Relaxed structures: amorphous Fe74Co16P10

A learned potential made each cell by melting and quenching, and DFT then relaxed it at 0 K.

A cell of the glass, with its volume free (16 Co, 74 Fe and 10 P atoms), relaxed in r2SCAN:
100
Lattice="10.5764 0 0 0 10.5764 0 0 0 10.5764" pbc="T T T"
Fe 10.26 4.513 0.033
Fe 3.414 2.485 0.108
Fe 7.39 7.902 0.146
P 9.412 1.412 0.645
P 3.941 4.67 0.616
Fe 5.67 6.153 0.564
P 9.223 6.437 0.595
Fe 1.057 2.358 0.666
Fe 6.04 10.104 0.72
Fe 2.213 0.241 0.86
Fe 5.982 3.631 0.953
Fe 1.788 4.538 1.228
Fe 0.942 6.901 1.176
Co 7.169 1.578 1.287
Fe 3.598 6.89 1.536
Fe 8.634 3.496 1.591
Fe 4.69 1.446 1.71
Fe 0.512 9.211 1.7
Fe 8.448 10.02 1.758
Fe 3.891 9.606 2.064
Co 0.131 0.876 2.328
Fe 7.475 5.662 2.302
Fe 6.096 8.118 2.269
Fe 10.165 5.49 2.53
Fe 8.9 7.805 2.488
Fe 2.389 1.678 2.724
Fe 3.762 3.592 2.797
P 2.163 7.961 2.848
Fe 6.198 0.272 3.005
Fe 0.471 3.283 3.047
Fe 5.16 5.526 3.12
Fe 6.481 3.044 3.243
Fe 2.216 5.652 3.297
Fe 8.569 1.498 3.492
Co 1.921 9.955 3.624
Co 4.147 7.588 3.828
Fe 8.78 4.097 3.901
Fe 10.035 9.886 3.943
Fe 0.246 7.553 4.004
Fe 7.709 9.47 4.136
Fe 3.913 0.887 4.329
Fe 6.72 7.3 4.469
P 5.358 9.299 4.467
Co 8.901 6.392 4.59
Co 6.78 5.005 4.723
Co 0.878 1.204 4.831
Fe 2.318 3.204 4.854
Fe 0.544 5.064 4.873
Fe 4.89 3.041 5.094
P 9.905 2.689 5.214
Fe 3.643 5.213 5.247
Fe 6.256 0.772 5.347
Fe 2.243 7.271 5.258
Fe 7.468 2.841 5.674
Fe 8.745 0.515 5.751
Fe 1.015 9.29 5.934
Co 3.626 9.359 5.935
Fe 9.05 8.53 5.982
Co 4.972 7.192 6.123
Fe 9.166 4.703 6.346
P 2.521 1.02 6.379
Co 7.571 6.593 6.636
Fe 6.584 9.075 6.59
Fe 5.665 4.884 6.679
Fe 10.541 6.826 6.674
Fe 0.955 2.947 6.917
Fe 1.734 5.197 7.048
Fe 0.396 0.634 7.33
Fe 3.454 3.26 7.283
Fe 9.088 2.359 7.43
P 5.682 2.711 7.37
Fe 4.591 0.515 7.499
P 3.885 5.856 7.649
Fe 2.229 7.575 7.631
Fe 7.101 1.094 7.704
Fe 7.448 4.224 8.024
Fe 8.971 10.228 7.97
Co 2.341 9.934 8.102
Fe 4.328 8.501 8.182
Co 0.17 8.672 8.164
P 10.389 4.382 8.308
Co 8.088 8.241 8.443
Fe 8.991 6.19 8.674
Fe 6.182 6.71 8.651
Co 2.217 1.603 8.84
Fe 6.246 9.647 8.946
Fe 5.121 4.317 9.192
Fe 10.426 2.273 9.27
Fe 2.127 4.056 9.268
Fe 0.819 6.382 9.358
Fe 5.692 1.653 9.741
Fe 7.969 2.653 9.802
Fe 3.336 6.367 9.751
Fe 0.36 10.535 9.888
Fe 3.982 10.472 9.915
Co 8.064 0.1 10.01
Fe 2.114 8.597 10.134
Fe 7.583 5.052 10.302
Fe 9.824 8.465 10.319
Co 4.8 8.256 10.532

A cell of the glass, with its volume free (16 Co, 74 Fe and 10 P atoms), relaxed in r2SCAN:
100
Lattice="10.5821 0 0 0 10.5821 0 0 0 10.5821" pbc="T T T"
P 3.052 6.68 0.061
Fe 0.466 1.146 0.332
Fe 5.339 6.407 0.27
Fe 7.168 4.543 0.691
Fe 5.068 10.119 0.756
Co 10.19 7.211 0.876
Fe 3.313 8.708 0.91
Fe 3.054 4.538 0.953
Fe 7.476 8.67 1.196
Fe 4.856 1.907 1.284
Co 7.231 2.324 1.413
Fe 0.889 9.554 1.433
Fe 8.982 0.472 1.476
Fe 2.766 0.587 1.627
Fe 9.566 3.101 1.823
Fe 1.72 2.746 1.938
Fe 0.618 4.986 1.942
Fe 1.617 7.21 2.096
Fe 8.831 5.924 2.164
Fe 5.169 4.342 2.269
Fe 6.602 6.531 2.337
Fe 3.991 6.62 2.294
Fe 6.842 0.063 2.58
Co 9.482 8.67 2.624
Co 0.27 1.001 2.742
Fe 5.3 8.592 2.676
Co 3.021 9.207 3.116
P 5.985 2.216 3.352
Fe 3.632 2.642 3.371
Fe 4.52 0.339 3.451
Fe 7.239 4.313 3.542
Fe 2.844 4.913 3.642
P 9.572 4.534 3.738
Fe 8.344 2.102 3.769
Fe 7.388 8.53 3.96
Fe 0.885 9.175 3.997
Co 0.952 3.524 4.119
Fe 0.376 6.48 4.094
Fe 9.072 10.369 4.214
Fe 5.282 6.142 4.338
Fe 2.104 1.1 4.449
Fe 2.916 7.264 4.466
Fe 8.287 6.359 4.632
P 10.46 1.579 4.79
Co 5.177 3.655 4.917
Fe 6.764 0.646 4.973
Fe 5.258 9.31 5.235
Co 9.645 8.238 5.305
Fe 2.866 9.73 5.548
Fe 4.516 1.294 5.696
Fe 2.917 3.178 5.719
Fe 9.052 4.086 5.901
P 6.373 7.414 5.888
Fe 1.687 5.323 5.958
P 1.26 7.867 6.023
Fe 6.749 5.173 6.208
Fe 8.799 1.323 6.257
Fe 8.056 9.546 6.404
Fe 0.353 10.483 6.361
Fe 0.602 2.843 6.485
Fe 4.112 5.23 6.465
Fe 10.153 6.186 6.61
Fe 6.799 2.816 6.654
Fe 3.831 7.638 6.749
Fe 2.433 1.236 7.305
Fe 8.117 7.09 7.295
Fe 6.512 0.552 7.545
Co 5.973 8.748 7.608
Fe 4.235 10.238 7.621
Fe 4.416 2.637 7.768
Fe 10.195 8.608 7.753
Fe 2.084 9.156 7.767
P 9.006 2.801 7.888
Fe 1.777 6.609 8.028
Fe 2.219 3.901 8.12
P 5.765 4.364 8.236
Co 10.502 4.475 8.275
Fe 5.943 6.582 8.337
Fe 8.035 4.87 8.461
Fe 8.983 0.474 8.551
Co 0.52 1.934 8.617
Co 3.844 5.444 8.946
Fe 7.917 8.898 8.873
P 0.565 10.31 8.963
Co 9.833 6.797 9.053
Co 3.931 8.197 9.174
Fe 6.779 2.464 9.262
Co 4.771 1.04 9.534
Fe 2.701 10.474 9.846
P 5.982 8.552 9.917
Fe 1.32 8.181 9.951
Fe 2.87 2.379 10.094
Fe 8.987 2.538 10.157
Fe 1.173 5.717 10.173
Co 5.031 3.678 10.332
Fe 7.757 6.805 10.254
Fe 7.172 0.292 10.369
Fe 0.768 3.483 10.449
Fe 9.606 9.246 10.414
Fe 9.44 4.98 10.572

A cell of the glass, with its volume free (16 Co, 74 Fe and 10 P atoms), relaxed in r2SCAN:
100
Lattice="10.5827 0 0 0 10.5827 0 0 0 10.5827" pbc="T T T"
Fe 8.325 2.139 0.058
Fe 5.566 1.79 0.278
Fe 0.27 2.913 0.336
Fe 1.676 9.233 0.257
Fe 3.946 8.199 0.673
P 1.931 4.614 0.895
Fe 8.172 8.783 0.856
Fe 4.453 4.002 0.983
Fe 8.779 4.45 1.048
P 9.985 6.577 1.08
Co 3.269 0.242 1.176
Fe 2.507 2.422 1.291
Fe 1.756 6.879 1.438
Fe 5.713 9.932 1.377
Fe 6.291 7.458 1.539
Fe 7.825 0.565 1.708
P 6.525 5.234 1.712
Fe 0.721 0.595 1.919
Fe 10.371 8.787 1.908
Fe 6.829 2.812 2.09
Fe 4.308 6.272 2.17
Fe 9.509 2.388 2.358
Fe 8.428 6.655 2.624
Fe 2.194 9.015 2.641
Fe 4.47 2.095 2.684
Fe 10.537 4.796 2.658
Co 2.692 4.834 2.985
Fe 7.405 8.963 3.22
P 4.286 10.458 3.162
Fe 1.297 2.874 3.285
Co 9.332 10.316 3.282
Fe 4.936 8.352 3.413
Fe 5.278 4.451 3.53
Fe 0.354 7.032 3.462
Fe 7.903 4.339 3.577
Co 6.38 0.519 3.663
Fe 2.375 0.863 3.768
Fe 6.421 6.61 3.906
Fe 2.718 7.078 4.168
Co 8.273 1.887 4.306
P 6.097 2.606 4.419
Fe 0.057 1.112 4.656
Fe 3.44 3.239 4.712
Fe 9.987 3.444 4.704
Fe 0.567 9.254 4.667
Co 8.858 8.05 4.848
Fe 1.33 4.963 4.926
Fe 9.222 5.734 4.936
Fe 3.321 9.27 4.87
Fe 4.089 5.466 5.38
Fe 6.106 9.538 5.382
Fe 4.324 1.122 5.526
Co 8.751 10.413 5.626
P 1.982 0.142 5.9
Fe 0.432 6.965 5.856
Fe 1.481 2.599 6.031
Fe 6.751 5.881 6.085
Fe 4.989 7.617 6.083
Fe 6.898 1.354 6.208
Fe 8.027 3.899 6.296
Fe 5.557 3.568 6.463
Fe 2.638 7.417 6.701
P 7.713 8.381 6.73
Fe 9.467 2.155 6.784
Fe 10.382 4.575 6.965
Fe 3.935 9.764 7.095
Fe 10.007 8.78 7.248
Co 3.455 3.2 7.311
Fe 2.103 5.116 7.404
Fe 0.355 0.424 7.452
Fe 8.886 6.371 7.709
Co 2.702 0.99 7.797
Co 4.479 5.629 7.768
Co 6.107 9.585 7.831
Fe 8.348 0.212 7.95
Fe 5.246 1.324 8.054
P 0.686 6.885 8.053
Co 6.435 7.129 8.154
Fe 6.902 4.893 8.31
Co 7.277 2.445 8.409
Fe 1.779 9.145 8.437
Fe 1.138 2.972 8.489
Fe 4.191 7.921 8.623
P 5.075 3.616 8.977
Co 9.101 3.937 8.999
Fe 8.284 8.611 8.998
P 9.88 1.708 9.058
Co 2.991 4.399 9.56
Fe 2.432 6.733 9.588
Fe 3.486 2.076 9.71
Fe 4.154 10.231 9.682
Fe 0.268 5.3 9.832
Fe 1.441 0.838 9.916
Fe 10.438 7.909 9.906
Fe 7.003 0.089 9.954
Fe 6.084 8.448 10.043
Fe 5.182 6.037 10.153
Fe 7.925 6.403 10.229
Fe 9.794 10.323 10.374
Co 6.77 3.972 10.454

A cell of the glass, with its volume free (16 Co, 74 Fe and 10 P atoms), relaxed in r2SCAN:
100
Lattice="10.5928 0 0 0 10.5928 0 0 0 10.5928" pbc="T T T"
Co 3.522 0.607 0.12
Co 9.318 4.564 0.119
Fe 4.744 6.259 0.212
P 5.285 3.796 0.266
Fe 9.571 0.281 0.476
Fe 3.103 4.522 0.623
Co 3.95 8.564 0.579
Fe 10.152 6.715 0.949
Fe 7.47 6.074 0.954
Fe 1.835 2.392 1.105
Fe 1.354 10.569 1.187
Fe 9.868 2.675 1.348
Fe 5.453 10.341 1.267
Fe 7.301 3.618 1.351
Fe 7.554 1.348 1.709
Fe 0.937 4.903 1.795
Fe 1.764 8.245 1.754
Fe 4.387 2.214 1.855
Fe 10.051 8.96 1.94
Fe 7.715 9.535 1.879
Fe 5.012 4.85 2.239
Fe 5.908 7.388 2.323
Fe 9.275 4.913 2.492
Fe 2.886 6.107 2.52
P 3.907 8.163 2.712
Fe 3.374 10.349 2.705
Fe 9.78 0.774 2.841
Co 2.698 3.601 2.991
Fe 8.438 7.261 2.956
Fe 1.756 1.346 3.278
Fe 7.031 5.229 3.326
Co 6.142 2.834 3.404
Co 6.173 0.435 3.591
Co 0.919 9.732 3.624
Fe 0.21 3.205 3.661
Fe 0.177 7.175 3.653
Fe 8.406 2.833 3.909
P 6.935 8.853 3.892
Fe 9.164 9.509 4.247
Fe 4.136 1.481 4.343
Fe 2.45 8.066 4.34
Fe 1.417 5.24 4.426
Fe 4.611 6.518 4.383
Fe 4.396 4.046 4.51
Fe 4.682 9.191 4.622
Fe 9.062 5.237 4.848
Fe 10.54 0.958 5.155
Fe 2.108 2.749 5.245
Fe 6.798 6.967 5.201
Co 6.594 4.537 5.378
Fe 2.419 10.576 5.354
P 8.314 1.218 5.645
Fe 6.173 2.087 5.736
Fe 9.054 7.601 5.678
Fe 0.663 8.604 5.86
Co 6.942 9.882 5.852
Co 10.348 3.613 6.012
P 2.619 4.669 6.318
Fe 2.77 6.917 6.36
Fe 4.811 0.156 6.452
Fe 4.762 5.65 6.675
Fe 0.375 5.948 6.686
Fe 5.243 8.111 6.71
Fe 9.169 9.935 6.653
P 1.279 1.406 6.883
Fe 4.14 2.998 6.859
Co 8.131 3.152 6.889
Fe 8.379 5.738 7.122
Co 3.091 9.111 7.075
P 6.182 4 7.418
Fe 9.735 1.592 7.67
Fe 0.772 10.013 7.838
Fe 7.24 0.764 7.863
Fe 1.52 3.327 7.862
Fe 9.76 7.969 8.014
Co 2.958 0.774 8.092
Fe 7.379 8.691 8.123
P 1.525 7.722 8.2
P 5.032 1.488 8.304
Fe 9.751 4.042 8.406
Fe 2.552 5.412 8.525
Fe 6.203 6.618 8.531
Fe 3.932 7.453 8.78
Fe 4.758 4.718 8.948
P 9.214 10.167 8.918
Fe 5.043 9.772 9.006
Co 0.108 6.13 9.204
Co 8.347 6.373 9.393
Fe 3.313 2.769 9.548
Fe 7.201 4.247 9.453
Fe 0.956 1.293 9.593
Fe 2.527 9.452 9.574
Fe 8.534 2.163 9.829
Fe 0.985 4.021 10.109
Fe 0.367 8.816 10.125
Fe 7.263 10.44 10.186
Co 5.927 1.742 10.275
Fe 2.097 6.745 10.503
Fe 6.27 8.156 10.511
Fe 8.672 8.411 10.503
